Na4MgZnCl4Br4 (Immm)

This crystal was built from Li2MgCl2Br2 (Cmmm; itself a constructed crystal) by replacing Li by Na, then replacing 50% of the Mg by Zn in an ordered pattern.

Structure relaxed by HSE06 in the program VASP. Relaxed separately: r2SCAN (VASP) and the machine-learned potential PET-OMat-S.

Computing times, on virtual CPUs of a shared Intel Xeon server
Method | k-points | One run
HSE06 (VASP) | 2×2×2 | 4.4 min on 6 CPUs
r2SCAN (VASP) | 4×4×4 | 3.5 min on 8 CPUs
rMS-RPBEl (VASP) | 4×4×4 | 6.3 min on 4 CPUs
DD-r2SCANH (VASP) | 3×3×3 | 6.4 min on 16 CPUs
PET-OMat-S | n/a | under 1 s on 1 CPU
One run is the wall time to compute the 14-atom cell from scratch, at fixed geometry with those k-points, plus any analysis of its bands, orbitals and charges, which differs between methods. One run of DD-r2SCANH (VASP) leaves out the run for its permittivity. Semilocal runs correct the energies, forces and stresses of HSE06 (VASP) for a coarse k-mesh, and a single run's time leaves them out.

The formation energy's elemental references include the Br2 molecule. The HSE06 k-mesh is coarse, which can put its gap about 0.05 eV off.

The crystal is orthorhombic (Immm). Its primitive cell in fractional coordinates:
a, b, c = 7.755, 7.955, 8.101 Å; α, β, γ = 60.59°, 61.4°, 90°
Na 0.75 0.5 0.5
Na 0.25 0.5 0.5
Na 0.25 0 0.5
Na 0.75 0 0.5
Zn 0.75 0.5 0
Mg 0.25 0.5 0
Cl 0.963 0.713 0.574
Cl 0.4631 0.7131 0.5738
Cl 0.537 0.287 0.426
Cl 0.0369 0.2869 0.4262
Br 0.996 0.7312 0
Br 0.504 0.7312 0
Br 0.996 0.2688 0
Br 0.504 0.2688 0

Na has 2 Br at 2.95 and 4 Cl at 2.81 Å; Mg has 4 Br at 2.69 and 2 Cl at 2.51 Å; Zn has 4 Br at 2.65 and 2 Cl at 2.51 Å.

At 0 K, PET-OMat-S finds no imaginary vibration at the zone centre.

Property | HSE06 | r2SCAN | PET-OMat-S
Band gap (eV) | 4.75 | 4.03 | n/a
Formation energy (eV/atom) | −1.688 | −1.828 | −1.680
Volume per atom (Å³) | 25.98 | 25.14 | 26.65
Bulk modulus (GPa) | n/a | n/a | 18
Harmonic-mean electron mass (m_e) | n/a | 0.469 | n/a

In HSE06 the gap is direct in this ordered cell; the valence edge is mainly Br p. The hybrid DD-r2SCANH in the program VASP disagrees on the band gap, giving 6.49 eV.